Relaxed structures from a DFT study of these cases:
- the reaction La(OCH3)2* + CH3OH(g) → La(OCH3)3* + H* (on O) at a top La atom (originally bonded to 6 O) on bare hexagonal La2O3(0001)
- the reaction La(OCH3)3* + 3 H* (on O) → La vacancy holding 3 H + La(OCH3)3(g) at a top La atom (originally bonded to 6 O) on bare hexagonal La2O3(0001)
- the reaction La* + 3 CH3OH(g) → La vacancy holding 3 H + La(OCH3)3(g) at a top La atom (originally bonded to 6 O) on bare hexagonal La2O3(0001)
- the etch reaction 1/2 La2O3(s) + 3 CH3OH(g) → La(OCH3)3(g) + 1.5 H2O(g) of bulk La2O3 (P-3m1)
- a top La atom (originally bonded to 6 O) carrying 2 OCH3 (the surface has 2 H on its O atoms) on bare hexagonal La2O3(0001)
- a top La atom (originally bonded to 6 O) carrying 3 OCH3 (the surface has 3 H on its O atoms) on bare hexagonal La2O3(0001)

They can include metastable forms and reference structures, such as a clean host or a free molecule. Learned potentials proposed many of the starting structures, and made any amorphous part.

A slab (3 C, 12 H, 36 La and 57 O atoms), relaxed in r2SCAN+rVV10 with the first 45 atoms held:
108
Lattice="11.7859 0 0 -5.893 10.2069 0 0 0 30" pbc="T T F"
O 1.963 1.134 6
O 5.891 1.134 6
O 9.82 1.134 6
O -0.001 4.536 6
O 3.927 4.536 6
O 7.856 4.536 6
O -1.966 7.938 6
O 1.963 7.938 6
O 5.891 7.938 6
La -0.001 2.267 6.603
La 3.928 2.267 6.603
La 7.856 2.267 6.603
La -1.965 5.67 6.603
La 1.963 5.67 6.603
La 5.892 5.67 6.603
La -3.93 9.072 6.603
La -0.001 9.072 6.603
La 3.928 9.072 6.603
O 3.926 0 8.106
O 7.855 0 8.106
O 11.784 0 8.106
O 1.962 3.402 8.106
O 5.891 3.402 8.106
O 9.819 3.402 8.106
O -0.002 6.805 8.106
O 3.926 6.805 8.106
O 7.855 6.805 8.106
La 1.96 1.131 9.585
La 5.888 1.131 9.585
La 9.817 1.131 9.585
La -0.005 4.533 9.585
La 3.924 4.533 9.585
La 7.853 4.533 9.585
La -1.969 7.936 9.585
La 1.96 7.936 9.585
La 5.888 7.936 9.585
O -0.004 2.265 10.241
O 3.924 2.265 10.241
O 7.853 2.265 10.241
O -1.968 5.668 10.241
O 1.96 5.668 10.241
O 5.889 5.668 10.241
O -3.933 9.07 10.241
O -0.004 9.07 10.241
O 3.924 9.07 10.241
O 1.959 1.143 11.927
O 5.873 1.119 12.024
O 9.835 1.119 12.018
O -0.032 4.51 11.961
O 3.945 4.516 11.957
O -1.92 7.944 12.124
O 5.848 7.938 12.139
O 7.851 4.566 12.212
O 1.958 7.956 12.178
La 7.859 2.226 12.64
La 0.03 2.257 12.699
La 3.886 2.262 12.688
La 1.955 5.6 12.709
La -1.888 5.678 12.687
La 5.802 5.668 12.688
La -3.929 9.131 12.726
La 0.015 9.119 12.768
La 3.908 9.123 12.769
O 7.852 0.32 14.091
O 0.341 0.277 14.219
O 3.614 0.311 14.225
O 0.107 6.327 14.247
O 3.789 6.316 14.246
O -1.785 3.25 14.325
O 5.695 3.253 14.306
O 1.945 3.37 14.293
O -3.907 6.959 14.314
O -0.13 9.036 15.301
O 4.049 9.033 15.267
La 7.859 4.486 15.463
La 1.961 1.03 15.726
La 6.02 1.115 15.657
La 9.639 1.093 15.733
La 1.966 7.938 15.727
La -0.08 4.558 15.806
La 3.997 4.573 15.814
La -2.008 7.783 15.835
La 5.954 7.802 15.802
O 7.829 2.382 16.302
O -2.113 5.541 16.318
O 6.042 5.56 16.288
O -3.931 9.014 16.517
O -0.149 2.087 16.84
O 4.066 2.097 16.832
O 0.27 6.828 17.127
O 3.646 6.809 17.102
O 2.055 9.906 17.13
O 1.957 4.315 17.183
H 0.084 2.304 17.749
H 3.854 2.296 17.75
H 1.956 4.988 17.871
H 0.254 9.756 18.165
C 1.28 10.175 18.257
H 7.083 1.054 18.435
C -0.115 6.659 18.455
C 3.869 6.683 18.473
H 4.544 5.842 18.708
H -1.127 7.06 18.66
H -0.165 5.595 18.755
H 4.335 7.587 18.903
H 2.937 6.525 19.043
H 0.57 7.158 19.157
H 1.7 9.734 19.171

A slab (3 C, 12 H, 36 La and 57 O atoms), relaxed in r2SCAN+rVV10 with the first 45 atoms held:
108
Lattice="11.7859 0 0 -5.893 10.2069 0 0 0 30" pbc="T T F"
O 1.963 1.134 6
O 5.891 1.134 6
O 9.82 1.134 6
O -0.001 4.536 6
O 3.927 4.536 6
O 7.856 4.536 6
O -1.966 7.938 6
O 1.963 7.938 6
O 5.891 7.938 6
La -0.001 2.267 6.603
La 3.928 2.267 6.603
La 7.856 2.267 6.603
La -1.965 5.67 6.603
La 1.963 5.67 6.603
La 5.892 5.67 6.603
La -3.93 9.072 6.603
La -0.001 9.072 6.603
La 3.928 9.072 6.603
O 3.926 0 8.106
O 7.855 0 8.106
O 11.784 0 8.106
O 1.962 3.402 8.106
O 5.891 3.402 8.106
O 9.819 3.402 8.106
O -0.002 6.805 8.106
O 3.926 6.805 8.106
O 7.855 6.805 8.106
La 1.96 1.131 9.585
La 5.888 1.131 9.585
La 9.817 1.131 9.585
La -0.005 4.533 9.585
La 3.924 4.533 9.585
La 7.853 4.533 9.585
La -1.969 7.936 9.585
La 1.96 7.936 9.585
La 5.888 7.936 9.585
O -0.004 2.265 10.241
O 3.924 2.265 10.241
O 7.853 2.265 10.241
O -1.968 5.668 10.241
O 1.96 5.668 10.241
O 5.889 5.668 10.241
O -3.933 9.07 10.241
O -0.004 9.07 10.241
O 3.924 9.07 10.241
O 5.929 1.17 11.981
O 9.805 1.184 11.974
O 7.879 4.496 12.005
O 1.944 7.918 12.045
O 5.898 7.962 12.041
O 1.961 1.054 12.052
O 3.871 4.526 12.099
O 0.01 4.559 12.14
O -1.984 7.949 12.068
La -0.009 2.215 12.69
La 3.952 2.209 12.679
La 7.861 2.238 12.663
La -2.025 5.703 12.707
La 1.966 5.719 12.688
La 5.908 5.674 12.651
La 0.008 9.119 12.749
La 3.898 9.12 12.699
La -3.938 9.012 12.786
O 7.703 6.567 13.985
O 11.394 0.048 14.214
O 7.922 0.077 14.168
O 2.006 2.864 14.16
O 4.304 0.194 14.297
O -1.876 3.426 14.315
O 5.868 3.427 14.275
O 4.061 7.034 14.299
O -0.097 7.279 14.43
H 1.944 3.757 14.596
O 1.888 5.245 15.146
O -3.906 9.025 15.421
La 7.833 4.572 15.62
La 5.886 7.899 15.601
La 9.844 1.239 15.692
La 5.898 1.32 15.74
La 1.974 7.632 15.813
La -0.237 4.561 15.918
La 4.106 4.632 15.85
La 2.114 1.097 16
La -1.776 8.051 16.012
O -2.161 5.775 16.307
O 7.896 2.342 16.353
O 6.038 5.765 16.407
O 0.036 2.294 16.472
O 3.98 2.458 16.499
O 3.984 9.173 16.75
O 0.404 9.329 16.741
O 0.303 6.626 17.277
O 3.287 6.338 17.4
O -2.458 9.883 17.54
H 3.949 9.01 17.698
C 0.615 9.426 18.124
H 3.904 0.122 18.249
H 1.57 8.965 18.43
H 6.562 0.272 18.458
H 1.006 5.064 18.468
C 0.383 5.983 18.511
C 3.828 6.662 18.642
H 4.916 6.84 18.588
H -0.175 8.93 18.703
H -0.615 5.696 18.883
H 3.359 7.56 19.084
H 0.853 6.606 19.284
H 3.678 5.857 19.377

A slab (3 C, 12 H, 36 La and 57 O atoms), relaxed in r2SCAN+rVV10 with the first 45 atoms held:
108
Lattice="11.7859 0 0 -5.893 10.2069 0 0 0 30" pbc="T T F"
O 1.963 1.134 6
O 5.891 1.134 6
O 9.82 1.134 6
O -0.001 4.536 6
O 3.927 4.536 6
O 7.856 4.536 6
O -1.966 7.938 6
O 1.963 7.938 6
O 5.891 7.938 6
La -0.001 2.267 6.603
La 3.928 2.267 6.603
La 7.856 2.267 6.603
La -1.965 5.67 6.603
La 1.963 5.67 6.603
La 5.892 5.67 6.603
La -3.93 9.072 6.603
La -0.001 9.072 6.603
La 3.928 9.072 6.603
O 3.926 0 8.106
O 7.855 0 8.106
O 11.784 0 8.106
O 1.962 3.402 8.106
O 5.891 3.402 8.106
O 9.819 3.402 8.106
O -0.002 6.805 8.106
O 3.926 6.805 8.106
O 7.855 6.805 8.106
La 1.96 1.131 9.585
La 5.888 1.131 9.585
La 9.817 1.131 9.585
La -0.005 4.533 9.585
La 3.924 4.533 9.585
La 7.853 4.533 9.585
La -1.969 7.936 9.585
La 1.96 7.936 9.585
La 5.888 7.936 9.585
O -0.004 2.265 10.241
O 3.924 2.265 10.241
O 7.853 2.265 10.241
O -1.968 5.668 10.241
O 1.96 5.668 10.241
O 5.889 5.668 10.241
O -3.933 9.07 10.241
O -0.004 9.07 10.241
O 3.924 9.07 10.241
O 1.949 1.108 11.943
O 9.838 1.132 11.985
O 0.009 4.518 12.015
O -1.978 7.967 12.017
O 5.917 7.975 11.985
O 5.925 1.086 12.126
O 3.892 4.591 12.128
O 7.797 4.478 12.152
O 1.952 7.94 12.172
La -1.984 5.674 12.647
La 7.89 2.193 12.665
La 0.036 2.258 12.683
La 3.891 2.257 12.735
La 5.859 5.745 12.686
La -3.911 9.097 12.669
La 3.956 9.079 12.732
La 1.896 5.668 12.769
La -0.043 9.024 12.79
O -0.419 6.551 14.114
O 3.652 0.244 14.198
O 1.91 2.984 14.245
O -3.944 6.886 14.211
O 8.277 0.2 14.301
O -1.752 3.293 14.322
O 4.34 7.053 14.289
O 0.028 0.106 14.375
O 5.718 3.326 14.38
O 2.009 5.7 15.214
O 0.047 9.085 15.236
La 7.833 4.536 15.534
La 1.995 1.045 15.671
La 9.796 1.245 15.734
La -0.075 4.726 15.694
La 6.083 1.119 15.764
La 4.027 4.731 15.78
La -1.887 7.805 15.772
La 6.071 7.885 15.77
La 2.015 7.967 16.024
O 7.91 2.389 16.313
O -2.128 5.567 16.348
O 6.033 5.659 16.386
O -3.792 9.044 16.431
O 3.99 2.285 16.832
O 4.221 9.212 16.814
O 0.073 2.391 16.866
O 0.143 6.925 17.152
O 1.406 9.984 17.434
O 3.324 6.361 17.481
H 3.984 2.28 17.795
H 0.025 2.388 17.827
H 4.121 9.145 17.77
C 0.147 6.288 18.399
H 8.817 0.775 18.477
H 0.985 5.57 18.485
C 7.828 0.29 18.613
H -0.801 5.753 18.572
H 5.025 6.75 18.616
C 3.926 6.682 18.696
H 7.192 1.069 19.062
H 3.56 7.642 19.107
H 0.277 7.003 19.224
H 2.072 9.716 19.379
H 3.716 5.931 19.474

A slab (3 C, 12 H, 36 La and 57 O atoms), relaxed in r2SCAN+rVV10 with the first 45 atoms held:
108
Lattice="11.7859 0 0 -5.893 10.2069 0 0 0 30" pbc="T T F"
O 1.963 1.134 6
O 5.891 1.134 6
O 9.82 1.134 6
O -0.001 4.536 6
O 3.927 4.536 6
O 7.856 4.536 6
O -1.966 7.938 6
O 1.963 7.938 6
O 5.891 7.938 6
La -0.001 2.267 6.603
La 3.928 2.267 6.603
La 7.856 2.267 6.603
La -1.965 5.67 6.603
La 1.963 5.67 6.603
La 5.892 5.67 6.603
La -3.93 9.072 6.603
La -0.001 9.072 6.603
La 3.928 9.072 6.603
O 3.926 0 8.106
O 7.855 0 8.106
O 11.784 0 8.106
O 1.962 3.402 8.106
O 5.891 3.402 8.106
O 9.819 3.402 8.106
O -0.002 6.805 8.106
O 3.926 6.805 8.106
O 7.855 6.805 8.106
La 1.96 1.131 9.585
La 5.888 1.131 9.585
La 9.817 1.131 9.585
La -0.005 4.533 9.585
La 3.924 4.533 9.585
La 7.853 4.533 9.585
La -1.969 7.936 9.585
La 1.96 7.936 9.585
La 5.888 7.936 9.585
O -0.004 2.265 10.241
O 3.924 2.265 10.241
O 7.853 2.265 10.241
O -1.968 5.668 10.241
O 1.96 5.668 10.241
O 5.889 5.668 10.241
O -3.933 9.07 10.241
O -0.004 9.07 10.241
O 3.924 9.07 10.241
O 1.944 1.109 11.936
O 9.83 1.131 11.989
O 0.014 4.521 12.002
O -1.978 7.968 12.025
O 5.917 7.974 11.979
O 5.921 1.092 12.132
O 3.89 4.595 12.122
O 7.806 4.475 12.154
O 1.962 7.931 12.185
La -1.969 5.669 12.649
La 7.891 2.192 12.663
La 0.035 2.263 12.683
La 3.876 2.261 12.73
La 5.865 5.745 12.683
La -3.92 9.099 12.675
La 3.967 9.079 12.731
La 1.892 5.657 12.78
La -0.038 9.024 12.777
O -0.366 6.55 14.097
O 3.611 0.244 14.197
O 1.915 3.001 14.223
O -3.915 6.888 14.222
O 0.018 0.145 14.346
O 8.258 0.159 14.299
O -1.767 3.32 14.309
O 4.372 7.023 14.285
O 5.675 3.374 14.376
O -0.021 9.108 15.218
O 2.035 5.695 15.281
La 7.865 4.537 15.519
La 1.969 1.048 15.666
La 9.806 1.255 15.71
La 4.07 4.732 15.746
La -0.058 4.761 15.74
La -1.947 7.824 15.717
La 6.058 1.127 15.764
La 6.01 7.854 15.859
La 1.987 8.021 15.931
O 7.899 2.376 16.285
O -2.118 5.599 16.355
O 6.069 5.616 16.4
O -3.832 9.042 16.424
O 3.976 2.298 16.815
O 4.228 9.331 16.781
O 0.067 2.413 16.859
O 0.256 6.852 17.17
O 3.623 6.837 17.412
O 1.294 9.935 17.419
H 4.05 8.805 17.575
H 3.966 2.312 17.778
H 0.007 2.351 17.818
H 2.566 5.19 18.13
H -0.585 8.357 18.332
C 3.406 5.881 18.389
C -0.364 7.273 18.353
H -1.301 6.722 18.529
C 7.759 0.082 18.641
H 8.366 1.002 18.569
H 4.308 5.261 18.572
H 2.518 9.495 19.042
H 0.279 7.12 19.231
H 6.995 0.271 19.41
H 3.129 6.309 19.363

A slab (3 C, 12 H, 36 La and 57 O atoms), relaxed in r2SCAN+rVV10 with the first 45 atoms held:
108
Lattice="11.7859 0 0 -5.893 10.2069 0 0 0 30" pbc="T T F"
O 1.963 1.134 6
O 5.891 1.134 6
O 9.82 1.134 6
O -0.001 4.536 6
O 3.927 4.536 6
O 7.856 4.536 6
O -1.966 7.938 6
O 1.963 7.938 6
O 5.891 7.938 6
La -0.001 2.267 6.603
La 3.928 2.267 6.603
La 7.856 2.267 6.603
La -1.965 5.67 6.603
La 1.963 5.67 6.603
La 5.892 5.67 6.603
La -3.93 9.072 6.603
La -0.001 9.072 6.603
La 3.928 9.072 6.603
O 3.926 0 8.106
O 7.855 0 8.106
O 11.784 0 8.106
O 1.962 3.402 8.106
O 5.891 3.402 8.106
O 9.819 3.402 8.106
O -0.002 6.805 8.106
O 3.926 6.805 8.106
O 7.855 6.805 8.106
La 1.96 1.131 9.585
La 5.888 1.131 9.585
La 9.817 1.131 9.585
La -0.005 4.533 9.585
La 3.924 4.533 9.585
La 7.853 4.533 9.585
La -1.969 7.936 9.585
La 1.96 7.936 9.585
La 5.888 7.936 9.585
O -0.004 2.265 10.241
O 3.924 2.265 10.241
O 7.853 2.265 10.241
O -1.968 5.668 10.241
O 1.96 5.668 10.241
O 5.889 5.668 10.241
O -3.933 9.07 10.241
O -0.004 9.07 10.241
O 3.924 9.07 10.241
O -1.939 7.947 11.95
O 1.947 1.09 12.009
O 5.876 1.116 11.969
O 1.933 7.928 11.998
O 9.805 1.187 12.072
O 0.047 4.537 12.114
O 7.841 4.543 12.106
O 5.888 7.918 12.072
O 3.917 4.556 12.182
La 0.009 2.252 12.649
La 3.945 2.21 12.692
La 7.787 2.238 12.684
La -1.964 5.718 12.706
La 1.963 5.746 12.745
La -3.894 9.024 12.69
La -0.005 9.071 12.718
La 3.883 9.097 12.692
La 5.917 5.687 12.755
O 1.957 2.889 14.117
O -3.561 6.982 14.101
O 7.72 0.088 14.18
O 5.861 3.058 14.254
O -1.95 3.444 14.341
O -0.114 7.011 14.329
O 3.736 7.404 14.337
O -1.931 10.099 14.273
O 5.77 10.105 14.341
H 1.993 3.769 14.602
O 2.024 5.189 15.218
O 5.95 5.755 15.187
La 9.84 1.264 15.576
La 5.945 1.179 15.747
La -2.072 7.879 15.731
La 7.845 4.456 15.761
La 5.707 7.973 15.763
La 1.938 1.017 15.859
La -0.182 4.56 15.926
La 1.965 7.574 15.882
La 4.208 4.419 15.994
O 3.875 2.124 16.445
O 7.945 2.182 16.384
O -0.006 2.271 16.419
O -4.053 8.972 16.439
O -2.127 5.666 16.483
O 3.739 9.318 16.72
O 0.022 9.09 16.783
O 3.944 6.574 17.192
O 6.11 4.183 17.461
O 0.734 6.197 17.504
H -0.021 8.967 17.738
C 3.649 9.501 18.111
H 6.283 3.552 18.163
H 9.581 0.361 18.389
C 3.811 6.186 18.536
H 2.699 9.113 18.517
H 3.527 5.119 18.639
H -0.911 6.77 18.638
C 0.175 6.593 18.718
H 4.458 8.992 18.654
H 4.75 6.306 19.09
H 3.022 6.747 19.053
H 0.639 7.516 19.116
H 0.313 5.832 19.5

A slab (3 C, 12 H, 36 La and 57 O atoms), relaxed in r2SCAN+rVV10 with the first 45 atoms held:
108
Lattice="11.7859 0 0 -5.893 10.2069 0 0 0 30" pbc="T T F"
O 1.963 1.134 6
O 5.891 1.134 6
O 9.82 1.134 6
O -0.001 4.536 6
O 3.927 4.536 6
O 7.856 4.536 6
O -1.966 7.938 6
O 1.963 7.938 6
O 5.891 7.938 6
La -0.001 2.267 6.603
La 3.928 2.267 6.603
La 7.856 2.267 6.603
La -1.965 5.67 6.603
La 1.963 5.67 6.603
La 5.892 5.67 6.603
La -3.93 9.072 6.603
La -0.001 9.072 6.603
La 3.928 9.072 6.603
O 3.926 0 8.106
O 7.855 0 8.106
O 11.784 0 8.106
O 1.962 3.402 8.106
O 5.891 3.402 8.106
O 9.819 3.402 8.106
O -0.002 6.805 8.106
O 3.926 6.805 8.106
O 7.855 6.805 8.106
La 1.96 1.131 9.585
La 5.888 1.131 9.585
La 9.817 1.131 9.585
La -0.005 4.533 9.585
La 3.924 4.533 9.585
La 7.853 4.533 9.585
La -1.969 7.936 9.585
La 1.96 7.936 9.585
La 5.888 7.936 9.585
O -0.004 2.265 10.241
O 3.924 2.265 10.241
O 7.853 2.265 10.241
O -1.968 5.668 10.241
O 1.96 5.668 10.241
O 5.889 5.668 10.241
O -3.933 9.07 10.241
O -0.004 9.07 10.241
O 3.924 9.07 10.241
O -1.939 7.947 11.95
O 1.947 1.091 12.009
O 5.876 1.116 11.97
O 1.933 7.928 11.998
O 9.806 1.187 12.071
O 0.047 4.537 12.114
O 7.842 4.543 12.107
O 5.888 7.917 12.073
O 3.917 4.557 12.183
La 0.009 2.252 12.649
La 3.945 2.211 12.692
La 7.787 2.238 12.684
La -1.964 5.718 12.707
La 1.962 5.746 12.745
La -3.894 9.023 12.69
La -0.005 9.072 12.718
La 3.883 9.096 12.692
La 5.918 5.687 12.757
O 1.957 2.89 14.118
O -3.563 6.983 14.103
O 7.72 0.085 14.179
O 5.861 3.058 14.252
O -1.949 3.445 14.342
O -0.117 7.008 14.328
O 3.737 7.405 14.337
O -1.928 10.099 14.275
O 5.771 10.104 14.34
H 1.993 3.77 14.601
O 2.025 5.19 15.217
O 5.951 5.754 15.189
La 9.841 1.264 15.576
La 5.944 1.18 15.745
La -2.071 7.879 15.732
La 7.846 4.456 15.763
La 5.709 7.973 15.763
La 1.938 1.017 15.86
La -0.182 4.561 15.927
La 1.968 7.576 15.881
La 4.207 4.419 15.993
O 3.875 2.124 16.446
O 7.946 2.181 16.383
O -0.005 2.271 16.419
O -4.052 8.973 16.442
O -2.127 5.666 16.485
O 3.742 9.318 16.719
O 0.022 9.091 16.783
O 3.943 6.575 17.192
O 6.107 4.178 17.46
O 0.736 6.198 17.503
H -0.02 8.968 17.737
C 3.66 9.501 18.11
H 6.28 3.542 18.158
H 9.595 0.361 18.388
C 3.807 6.183 18.533
H 2.714 9.113 18.522
H 3.513 5.118 18.633
H -0.906 6.754 18.649
H 4.473 8.992 18.648
C 0.183 6.592 18.72
H 4.749 6.292 19.086
H 3.025 6.749 19.055
H 0.638 7.524 19.107
H 0.34 5.838 19.505

A slab (3 C, 12 H, 36 La and 57 O atoms), relaxed in r2SCAN+rVV10 with the first 45 atoms held:
108
Lattice="11.7859 0 0 -5.893 10.2069 0 0 0 30" pbc="T T F"
O 1.963 1.134 6
O 5.891 1.134 6
O 9.82 1.134 6
O -0.001 4.536 6
O 3.927 4.536 6
O 7.856 4.536 6
O -1.966 7.938 6
O 1.963 7.938 6
O 5.891 7.938 6
La -0.001 2.267 6.603
La 3.928 2.267 6.603
La 7.856 2.267 6.603
La -1.965 5.67 6.603
La 1.963 5.67 6.603
La 5.892 5.67 6.603
La -3.93 9.072 6.603
La -0.001 9.072 6.603
La 3.928 9.072 6.603
O 3.926 0 8.106
O 7.855 0 8.106
O 11.784 0 8.106
O 1.962 3.402 8.106
O 5.891 3.402 8.106
O 9.819 3.402 8.106
O -0.002 6.805 8.106
O 3.926 6.805 8.106
O 7.855 6.805 8.106
La 1.96 1.131 9.585
La 5.888 1.131 9.585
La 9.817 1.131 9.585
La -0.005 4.533 9.585
La 3.924 4.533 9.585
La 7.853 4.533 9.585
La -1.969 7.936 9.585
La 1.96 7.936 9.585
La 5.888 7.936 9.585
O -0.004 2.265 10.241
O 3.924 2.265 10.241
O 7.853 2.265 10.241
O -1.968 5.668 10.241
O 1.96 5.668 10.241
O 5.889 5.668 10.241
O -3.933 9.07 10.241
O -0.004 9.07 10.241
O 3.924 9.07 10.241
O 1.921 1.076 12.006
O 5.913 1.118 12.026
O 0.064 4.556 12.027
O 1.939 7.887 11.958
O -1.948 7.966 11.954
O 3.895 4.566 12.097
O 5.92 7.912 12.069
O 9.771 1.208 12.211
O 7.827 4.53 12.229
La 0.016 2.308 12.638
La 3.92 2.218 12.675
La -1.917 5.734 12.723
La 1.966 5.726 12.718
La -3.893 9.024 12.693
La 0.022 9.05 12.735
La 3.862 9.056 12.699
La 7.758 2.259 12.764
La 5.844 5.687 12.768
O 1.946 2.908 14.113
O 5.541 3.177 14.215
O -3.479 7.003 14.187
O 1.888 9.746 14.223
O -1.637 3.663 14.338
O -0.134 7.02 14.321
O 3.869 7.285 14.264
O 3.996 0.001 14.367
O 5.818 10.114 14.36
H 1.993 3.787 14.597
O 2.047 5.222 15.2
O 6.056 5.774 15.251
O 7.952 2.197 15.385
La 10 1.259 15.468
La 7.959 4.543 15.639
La 1.994 7.748 15.739
La 5.804 1.313 15.775
La -2.01 7.905 15.796
La 5.784 7.986 15.775
La 1.958 1.041 15.885
La 4.212 4.491 15.943
La -0.114 4.62 15.996
O 3.787 2.217 16.532
O -0.004 2.279 16.48
O -4.009 8.991 16.484
O -2.114 5.688 16.585
O 3.821 9.401 16.713
O 0.058 9.255 16.8
O 6.28 3.603 17.212
O 4.055 6.631 17.181
O 0.754 6.436 17.455
H 0.04 9.038 17.738
C 3.812 9.484 18.116
H 6.171 3.501 18.161
H 9.731 0.323 18.463
C 3.897 6.184 18.495
H 3.765 5.077 18.559
H -0.869 6.989 18.639
H 2.911 9.023 18.551
H 4.676 8.978 18.573
C 0.217 6.788 18.688
H 3.003 6.6 18.976
H 4.768 6.415 19.126
H 0.701 7.684 19.123
H 0.343 5.993 19.44

A molecule (3 C, 9 H, 1 La and 3 O atoms), relaxed in r2SCAN+rVV10:
16
pbc="F F F"
La -0.415 -0.743 -0.685
O -1.764 -0.658 0.988
C -2.505 -0.455 2.153
H -2.682 -1.4 2.682
H -3.484 -0.01 1.931
H -1.986 0.219 2.845
O 1.539 -1.461 -0.143
C 2.82 -1.753 0.325
H 3.523 -1.902 -0.504
H 3.213 -0.94 0.949
H 2.824 -2.667 0.933
O -0.341 1.105 -1.783
C -0.213 2.391 -2.309
H -0.074 2.361 -3.397
H -1.104 2.998 -2.104
H 0.651 2.914 -1.88
